Relaxed structures: Mg7Y3Ru

In Mg7Y3Ru, one Y atom in 12 was replaced by La, Nd or Ta. All runs used one cell of 44 atoms, in which the atoms and the lattice relaxed.

La substituting for Y in Mg7Y3Ru (P63/mmc), 1 in 12, relaxed in r2SCAN:
{"group": "Amm2", "cell": {"a": 12.128, "b": 10.258, "c": 17.677}, "sites": [["La", "2b", 0.5, 0, 0.8717], ["Mg", "2a", 0, 0, 0.2269], ["Mg", "2a", 0, 0, 0.6672], ["Mg", "2b", 0.5, 0, 0.2255], ["Mg", "2b", 0.5, 0, 0.6641], ["Mg", "4c", 0.1248, 0, 0.5006], ["Mg", "4c", 0.2456, 0, 0.7715], ["Mg", "4c", 0.249, 0, 0.3337], ["Mg", "4c", 0.3743, 0, 0.5002], ["Mg", "4d", 0, 0.1599, 0.3874], ["Mg", "4e", 0.5, 0.1552, 0.3859], ["Mg", "8f", 0.1247, 0.2487, 0.2502], ["Mg", "8f", 0.2497, 0.1607, 0.6133], ["Mg", "8f", 0.3737, 0.2474, 0.2496], ["Ru", "4c", 0.1251, 0, 0.9999], ["Ru", "4c", 0.3755, 0, 0.9997], ["Y", "2a", 0, 0, 0.8712], ["Y", "4c", 0.2499, 0, 0.129], ["Y", "4d", 0, 0.1932, 0.0648], ["Y", "4e", 0.5, 0.195, 0.0662], ["Y", "8f", 0.2484, 0.1955, 0.9359]]}

La substituting for Y in Mg7Y3Ru (P63/mmc), 1 in 12, relaxed in PBEsol:
{"group": "Amm2", "cell": {"a": 12.033, "b": 10.17, "c": 17.524}, "sites": [["La", "2b", 0.5, 0, 0.871], ["Mg", "2a", 0, 0, 0.225], ["Mg", "2a", 0, 0, 0.6671], ["Mg", "2b", 0.5, 0, 0.2234], ["Mg", "2b", 0.5, 0, 0.6642], ["Mg", "4c", 0.1248, 0, 0.5005], ["Mg", "4c", 0.246, 0, 0.7736], ["Mg", "4c", 0.2487, 0, 0.3337], ["Mg", "4c", 0.3742, 0, 0.5002], ["Mg", "4d", 0, 0.1631, 0.3884], ["Mg", "4e", 0.5, 0.1582, 0.387], ["Mg", "8f", 0.1248, 0.2487, 0.2502], ["Mg", "8f", 0.2496, 0.1638, 0.6123], ["Mg", "8f", 0.3738, 0.2476, 0.2496], ["Ru", "4c", 0.1251, 0, 0.9998], ["Ru", "4c", 0.3756, 0, 0.9997], ["Y", "2a", 0, 0, 0.871], ["Y", "4c", 0.2497, 0, 0.1291], ["Y", "4d", 0, 0.193, 0.065], ["Y", "4e", 0.5, 0.1953, 0.066], ["Y", "8f", 0.2485, 0.1954, 0.9358]]}

La substituting for Y in Mg7Y3Ru (P63/mmc), 1 in 12, relaxed in HSE06:
{"group": "Amm2", "cell": {"a": 12.169, "b": 10.276, "c": 17.711}, "sites": [["La", "2b", 0.5, 0, 0.8718], ["Mg", "2a", 0, 0, 0.2255], ["Mg", "2a", 0, 0, 0.6674], ["Mg", "2b", 0.5, 0, 0.2244], ["Mg", "2b", 0.5, 0, 0.6636], ["Mg", "4c", 0.1249, 0, 0.5005], ["Mg", "4c", 0.2453, 0, 0.7727], ["Mg", "4c", 0.249, 0, 0.3338], ["Mg", "4c", 0.3742, 0, 0.5001], ["Mg", "4d", 0, 0.1621, 0.3881], ["Mg", "4e", 0.5, 0.1573, 0.3866], ["Mg", "8f", 0.1247, 0.2485, 0.2502], ["Mg", "8f", 0.2497, 0.1629, 0.6126], ["Mg", "8f", 0.3737, 0.2476, 0.2496], ["Ru", "4c", 0.1249, 0, 0], ["Ru", "4c", 0.3751, 0, 0.0003], ["Y", "2a", 0, 0, 0.8725], ["Y", "4c", 0.25, 0, 0.1279], ["Y", "4d", 0, 0.1913, 0.0641], ["Y", "4e", 0.5, 0.1931, 0.0654], ["Y", "8f", 0.2485, 0.193, 0.9366]]}

Ta substituting for Y in Mg7Y3Ru (P63/mmc), 1 in 12, relaxed in r2SCAN:
{"group": "Amm2", "cell": {"a": 12.028, "b": 10.156, "c": 17.575}, "sites": [["Mg", "2a", 0, 0, 0.2261], ["Mg", "2a", 0, 0, 0.6642], ["Mg", "2b", 0.5, 0, 0.2282], ["Mg", "2b", 0.5, 0, 0.6744], ["Mg", "4c", 0.1259, 0, 0.4989], ["Mg", "4c", 0.2497, 0, 0.3325], ["Mg", "4c", 0.2619, 0, 0.7783], ["Mg", "4c", 0.3759, 0, 0.4986], ["Mg", "4d", 0, 0.1604, 0.3856], ["Mg", "4e", 0.5, 0.1707, 0.3879], ["Mg", "8f", 0.1257, 0.2473, 0.7489], ["Mg", "8f", 0.2513, 0.1596, 0.613], ["Mg", "8f", 0.3767, 0.2479, 0.751], ["Ru", "4c", 0.1277, 0, 0.998], ["Ru", "4c", 0.3767, 0, 0.9969], ["Ta", "2b", 0.5, 0, 0.8859], ["Y", "2a", 0, 0, 0.8685], ["Y", "4c", 0.2488, 0, 0.1303], ["Y", "4d", 0, 0.194, 0.0631], ["Y", "4e", 0.5, 0.1979, 0.0646], ["Y", "8f", 0.2526, 0.1955, 0.9328]]}

Ta substituting for Y in Mg7Y3Ru (P63/mmc), 1 in 12, relaxed in PBEsol:
{"group": "Amm2", "cell": {"a": 11.943, "b": 10.064, "c": 17.43}, "sites": [["Mg", "2a", 0, 0, 0.2245], ["Mg", "2a", 0, 0, 0.6641], ["Mg", "2b", 0.5, 0, 0.2264], ["Mg", "2b", 0.5, 0, 0.6744], ["Mg", "4c", 0.1259, 0, 0.4988], ["Mg", "4c", 0.2495, 0, 0.3323], ["Mg", "4c", 0.2628, 0, 0.7809], ["Mg", "4c", 0.3761, 0, 0.498], ["Mg", "4d", 0, 0.1636, 0.3866], ["Mg", "4e", 0.5, 0.1765, 0.3892], ["Mg", "8f", 0.1257, 0.2467, 0.749], ["Mg", "8f", 0.2515, 0.1624, 0.6118], ["Mg", "8f", 0.3766, 0.2482, 0.7508], ["Ru", "4c", 0.1274, 0, 0.9981], ["Ru", "4c", 0.3767, 0, 0.9974], ["Ta", "2b", 0.5, 0, 0.8844], ["Y", "2a", 0, 0, 0.8682], ["Y", "4c", 0.2491, 0, 0.1303], ["Y", "4d", 0, 0.194, 0.0634], ["Y", "4e", 0.5, 0.1981, 0.0648], ["Y", "8f", 0.2525, 0.1957, 0.933]]}

Ta substituting for Y in Mg7Y3Ru (P63/mmc), 1 in 12, relaxed in HSE06:
{"group": "Amm2", "cell": {"a": 12.066, "b": 10.174, "c": 17.614}, "sites": [["Mg", "2a", 0, 0, 0.2254], ["Mg", "2a", 0, 0, 0.6638], ["Mg", "2b", 0.5, 0, 0.2263], ["Mg", "2b", 0.5, 0, 0.6742], ["Mg", "4c", 0.1262, 0, 0.4986], ["Mg", "4c", 0.2493, 0, 0.3325], ["Mg", "4c", 0.2626, 0, 0.7792], ["Mg", "4c", 0.3758, 0, 0.498], ["Mg", "4d", 0, 0.1625, 0.3862], ["Mg", "4e", 0.5, 0.1736, 0.3883], ["Mg", "8f", 0.1256, 0.2469, 0.7488], ["Mg", "8f", 0.2513, 0.1618, 0.6119], ["Mg", "8f", 0.3765, 0.2484, 0.7506], ["Ru", "4c", 0.1276, 0, 0.9981], ["Ru", "4c", 0.3767, 0, 0.9988], ["Ta", "2b", 0.5, 0, 0.8898], ["Y", "2a", 0, 0, 0.8696], ["Y", "4c", 0.2477, 0, 0.1297], ["Y", "4d", 0, 0.1921, 0.0623], ["Y", "4e", 0.5, 0.1977, 0.0642], ["Y", "8f", 0.2528, 0.1932, 0.9335]]}
